Relaxed structures: Cmcm DyCl3(001) on Cmcm Ta3N5(023)

3 cells of DyCl3(001) on 1 of Ta3N5(023), with [100] along [100]; the film is strained by +4.4% and +2.6% in the plane and −1.4% along its normal. The learned potential PET-MAD placed the film on the substrate, for up to three pairs of terminations. DFT then relaxed up to 6 Å on each side of the interface, with the rest of the substrate held and the rest of the film rigid, and the same atoms of each slab alone.

The interface (45 Cl, 15 Dy, 80 N and 48 Ta atoms), relaxed in r2SCAN+rVV10:
188
Lattice="3.874 0 0 1.937 18.4787 0 0 0 57.6" pbc="T T F"
N 1.937 7.417 7.129
N 1.934 10.806 7.62
N 3.871 13.347 7.62
N 3.874 4.981 7.877
N 3.872 17.243 7.912
Ta 3.873 11.429 8.025
Ta 1.935 5.808 8.127
Ta 1.937 8.786 8.434
Ta 3.872 15.049 8.408
Ta 1.937 17.672 8.533
N 1.934 15.5 8.732
N 3.872 1.185 8.944
N 3.872 9.266 8.87
Ta 3.873 3.26 8.972
N 1.936 3.696 9.276
N 1.936 6.911 9.688
N 3.875 11.753 9.958
N 3.872 14.883 10.447
N 1.938 17.472 10.504
N 1.935 9.404 10.802
Ta 3.872 9.873 10.895
Ta 1.936 15.393 10.852
Ta 3.876 0.863 11.044
N 3.873 3.138 10.978
Ta 1.938 3.562 11.401
N 1.936 1.244 11.514
Ta 3.876 12.822 11.543
Ta 1.936 7.459 11.578
N 1.936 13.477 11.69
N 1.937 5.391 11.917
N 3.873 7.992 12.01
N 3.874 11.14 12.515
N 1.937 15.957 12.79
N 3.874 0.642 13.29
N 1.937 3.228 13.402
N 3.874 13.624 13.614
Ta 1.937 1.205 13.666
N 1.937 7.354 13.779
Ta 1.937 14.196 13.827
Ta 1.937 5.104 13.926
Ta 3.874 7.77 14.225
Ta 1.937 17.157 14.324
N 3.874 5.52 14.372
Ta 3.874 11.669 14.485
N 3.874 17.728 14.538
N 3.874 9.646 14.749
N 1.937 12.232 14.862
N 1.937 15.396 15.361
N 1.937 1.734 15.637
N 1.937 4.898 16.136
N 3.874 7.484 16.249
Ta 3.874 5.462 16.512
N 1.937 17.881 16.46
N 3.874 11.611 16.625
Ta 3.874 18.452 16.674
Ta 3.874 9.36 16.772
Ta 1.937 12.027 17.072
Ta 1.937 2.934 17.17
N 1.937 9.776 17.219
Ta 1.937 15.925 17.331
N 3.874 3.506 17.384
N 1.937 13.902 17.595
N 3.874 16.488 17.708
N 1.937 1.174 18.207
N 3.874 5.99 18.483
N 3.874 9.155 18.982
N 1.937 11.741 19.095
N 1.937 3.658 19.306
Ta 1.937 9.718 19.359
Ta 3.874 4.23 19.52
N 1.937 15.867 19.471
Ta 1.937 13.616 19.618
Ta 3.874 16.283 19.918
Ta 3.874 7.19 20.016
N 3.874 14.032 20.065
Ta 1.937 1.703 20.177
N 1.937 7.762 20.23
N 3.874 18.158 20.441
N 3.874 2.266 20.554
N 3.874 5.43 21.053
N 1.937 10.246 21.329
N 1.937 13.411 21.828
N 3.874 15.997 21.941
N 3.874 7.914 22.152
Ta 3.874 13.974 22.205
N 1.937 1.644 22.318
Ta 1.937 8.486 22.366
Ta 3.874 17.872 22.465
Ta 3.874 2.06 22.764
Ta 1.937 11.447 22.863
N 1.937 18.288 22.911
Ta 3.874 5.959 23.024
N 3.874 12.018 23.076
N 3.874 3.936 23.288
N 1.937 6.522 23.4
N 1.937 9.686 23.9
N 3.874 14.508 24.185
N 3.862 17.647 24.678
N 3.874 1.773 24.783
N 1.945 12.178 24.984
Ta 1.925 18.2 25.092
N 3.876 5.917 25.172
Ta 3.88 12.807 25.174
Ta 3.879 3.619 25.297
Ta 1.937 6.314 25.626
N 1.944 4.081 25.739
Ta 1.953 10.289 25.831
Ta 3.855 15.762 25.782
N 1.916 16.277 25.931
N 1.949 8.19 26.154
N 3.893 10.798 26.265
N 3.845 13.879 26.765
N 3.856 0.26 27.012
N 3.886 3.5 27.418
N 1.925 6.04 27.741
Ta 1.977 3.952 27.755
N 3.839 16.416 27.766
N 1.967 10.24 27.893
Ta 1.945 8.021 28.084
Ta 1.899 16.841 28.193
Ta 3.913 10.619 28.371
Ta 3.852 1.374 28.525
N 3.874 8.497 28.626
N 1.919 2.142 28.692
Ta 3.814 14.208 28.688
N 1.885 14.849 28.843
N 3.764 12.323 29.322
N 5.743 18.23 29.599
Cl 3.404 4.494 30.451
Cl 1.549 10.123 30.774
Cl 3.767 16.029 30.9
Cl 1.782 1.178 31.879
Cl 3.519 7.355 31.934
Cl 1.697 13.504 31.927
Dy 5.658 17.792 31.914
Dy 3.623 11.752 31.99
Dy 1.576 5.527 32.201
Cl 3.555 4.264 33.644
Cl 1.7 10.561 33.7
Cl 3.656 16.766 33.729
Cl 3.651 0.694 34.723
Cl 1.638 6.795 34.663
Cl 3.63 12.977 34.689
Cl 1.681 3.718 36.273
Dy 3.617 5.541 36.273
Cl 3.618 9.878 36.273
Dy 1.68 11.7 36.273
Cl 1.681 16.038 36.273
Dy 3.617 17.86 36.273
Cl 3.617 0.727 37.804
Cl 1.68 6.886 37.804
Cl 3.617 13.046 37.804
Cl 3.616 4.464 38.912
Cl 1.679 10.623 38.912
Cl 3.616 16.783 38.912
Cl 1.679 1.471 40.444
Dy 1.68 5.808 40.444
Cl 3.616 7.63 40.444
Dy 3.617 11.968 40.444
Cl 1.679 13.79 40.444
Dy 5.554 18.127 40.444
Cl 3.616 4.462 41.974
Cl 1.679 10.622 41.974
Cl 3.616 16.781 41.974
Cl 3.617 0.725 43.083
Cl 1.68 6.884 43.083
Cl 3.617 13.044 43.083
Cl 1.681 3.718 44.614
Dy 3.617 5.541 44.614
Cl 3.618 9.878 44.614
Dy 1.68 11.7 44.614
Cl 1.681 16.038 44.614
Dy 3.617 17.86 44.614
Cl 3.617 0.706 46.158
Cl 1.68 6.865 46.158
Cl 3.617 13.025 46.158
Cl 3.619 4.447 47.267
Cl 1.682 10.607 47.267
Cl 3.619 16.766 47.267
Dy 1.68 5.757 48.785
Dy 3.617 11.917 48.785
Dy 5.554 18.077 48.785
Cl 1.681 1.472 48.914
Cl 3.618 7.631 48.914
Cl 1.681 13.791 48.914
Cl 3.618 4.774 50.437
Cl 1.681 10.934 50.437
Cl 3.618 17.093 50.437

The strained slab of Cmcm DyCl3(001) alone (45 Cl and 15 Dy atoms), relaxed in r2SCAN+rVV10:
60
Lattice="3.874 0 0 1.937 18.4787 0 0 0 33.6" pbc="T T F"
Cl 3.608 4.792 6.836
Cl 1.672 10.952 6.836
Cl 3.608 17.112 6.836
Cl 1.671 1.483 8.37
Cl 3.608 7.642 8.37
Cl 1.671 13.802 8.37
Dy 1.671 5.755 8.483
Dy 3.608 11.915 8.483
Dy 5.545 18.074 8.483
Cl 3.608 4.445 10.001
Cl 1.671 10.605 10.001
Cl 3.608 16.764 10.001
Cl 3.609 0.706 11.088
Cl 1.673 6.866 11.088
Cl 3.61 13.025 11.088
Cl 1.673 3.718 12.631
Dy 3.609 5.54 12.631
Cl 3.61 9.878 12.631
Dy 1.672 11.7 12.631
Cl 5.547 16.037 12.631
Dy 3.609 17.86 12.631
Cl 3.609 0.727 14.163
Cl 1.672 6.886 14.163
Cl 3.609 13.046 14.163
Cl 3.607 4.463 15.271
Cl 1.671 10.623 15.271
Cl 3.607 16.783 15.271
Cl 1.67 1.47 16.803
Dy 1.671 5.808 16.802
Cl 3.607 7.63 16.803
Dy 3.608 11.967 16.802
Cl 1.67 13.79 16.803
Dy 5.545 18.127 16.802
Cl 3.608 4.462 18.332
Cl 1.671 10.622 18.332
Cl 3.608 16.781 18.332
Cl 3.609 0.725 19.442
Cl 1.672 6.884 19.442
Cl 3.609 13.044 19.442
Cl 1.673 3.718 20.973
Dy 3.609 5.54 20.973
Cl 3.61 9.878 20.973
Dy 1.672 11.7 20.973
Cl 5.547 16.037 20.973
Dy 3.609 17.86 20.973
Cl 3.609 0.706 22.516
Cl 1.672 6.865 22.516
Cl 3.609 13.025 22.516
Cl 3.61 4.447 23.626
Cl 1.673 10.606 23.626
Cl 3.61 16.766 23.626
Dy 1.672 5.757 25.144
Dy 3.609 11.917 25.144
Dy 5.546 18.076 25.144
Cl 1.672 1.472 25.272
Cl 3.61 7.631 25.272
Cl 1.673 13.791 25.272
Cl 3.61 4.774 26.796
Cl 1.673 10.933 26.796
Cl 3.61 17.093 26.796
